Relaxed structures from a DFT study of the aqueous cleavage of the Si-O bond of Si((CH2)3NH2)(OH)2-OSiH3 (a cluster model of a low-k film or a silane's monolayer) by OH⁻; 3 further explicit waters

They can include metastable forms and fragments. Learned potentials proposed many of the starting structures.

The reactants' complex (3 C, 20 H, 1 N, 7 O and 2 Si atoms, charge -1, singlet), relaxed in B3LYP-D4 in a continuum of water:
33
pbc="F F F"
N -0.058 2.385 2.219
C 0.061 3.174 0.977
C -0.669 2.538 -0.21
C -0.01 1.283 -0.818
Si -0.051 -0.315 0.151
O 0.684 -0.097 1.623
O 0.591 -1.547 -0.642
O -1.659 -0.622 0.497
Si -3.067 -1.068 -0.206
O 3.178 -1.798 -0.947
O -0.437 -1.939 -3.066
O 3.442 -0.463 1.516
O -0.203 -3.989 0.034
H -1.034 2.369 2.528
H 0.468 2.833 2.972
H -0.327 4.198 1.124
H 1.134 3.269 0.742
H -1.71 2.317 0.089
H -0.742 3.316 -0.989
H -0.5 1.059 -1.783
H 1.044 1.505 -1.07
H 0.454 0.838 1.976
H 2.476 -0.303 1.621
H -3.058 -2.517 -0.534
H -3.307 -0.302 -1.457
H -4.174 -0.799 0.744
H 3.364 -2.748 -0.9
H -0.454 -1.067 -3.487
H 2.175 -1.72 -0.847
H 3.49 -0.957 0.667
H -0.038 -1.772 -2.162
H -1.152 -4 -0.155
H 0.088 -3.061 -0.208

The products' complex (3 C, 20 H, 1 N, 7 O and 2 Si atoms, charge -1, singlet), relaxed in B3LYP-D4 in a continuum of water:
33
pbc="F F F"
N -0.132 -3.394 2.394
C 1.296 -3.053 2.238
C 1.538 -1.555 2.036
C 1.145 -0.992 0.654
Si -0.668 -0.82 0.25
O -1.467 -2.241 0.404
O -1.378 0.267 1.279
O 0.239 1.965 -1.747
Si 1.785 2.055 -2.203
O -0.867 -0.323 -1.308
O -1.833 3.096 -2.914
O -3.306 0.817 -2.15
O -0.513 2.777 0.641
H -0.244 -4.407 2.471
H -0.488 -3.005 3.271
H 1.679 -3.608 1.365
H 1.878 -3.391 3.114
H 1.025 -0.997 2.84
H 2.616 -1.383 2.195
H 1.621 -1.598 -0.139
H 1.573 0.022 0.547
H -1.043 -2.791 1.159
H -1.113 1.212 1.14
H 2.358 0.713 -2.53
H 2.661 2.638 -1.139
H 1.976 2.905 -3.418
H -0.412 0.564 -1.529
H -2.039 3.894 -2.405
H -1.006 2.717 -2.485
H -2.899 1.664 -2.438
H -2.534 0.308 -1.819
H -1.237 3.409 0.514
H -0.209 2.534 -0.287

An intermediate (3 C, 20 H, 1 N, 7 O and 2 Si atoms, charge -1, singlet), relaxed in B3LYP-D4 in a continuum of water:
33
pbc="F F F"
N 0.47 -1.557 2.418
C -0.448 -1.929 1.326
C 0.251 -1.961 -0.034
C 0.79 -0.615 -0.544
Si -0.451 0.761 -0.958
O -0.176 1.642 -2.392
O -1.783 1.18 0.029
O -1.539 -0.325 -1.871
Si -1.5 -0.973 -3.354
O -1.655 1.665 2.741
O 0.532 1.973 -0.003
O 3.121 2.316 -0.663
O 1.11 1.12 2.538
H 0.003 -1.678 3.319
H 1.267 -2.199 2.431
H -0.905 -2.92 1.509
H -1.272 -1.198 1.312
H 1.079 -2.693 0.03
H -0.462 -2.378 -0.762
H 1.315 -0.804 -1.499
H 1.564 -0.241 0.141
H 0.458 2.361 -2.266
H -1.764 1.505 1.774
H -2.051 -0.064 -4.399
H -0.124 -1.354 -3.786
H -2.329 -2.211 -3.373
H -0.691 1.519 2.864
H 0.093 2.831 0.092
H 2.164 2.183 -0.419
H -2.576 0.7 -0.247
H 3.61 1.761 -0.038
H 0.963 1.452 1.618
H 0.936 0.132 2.467
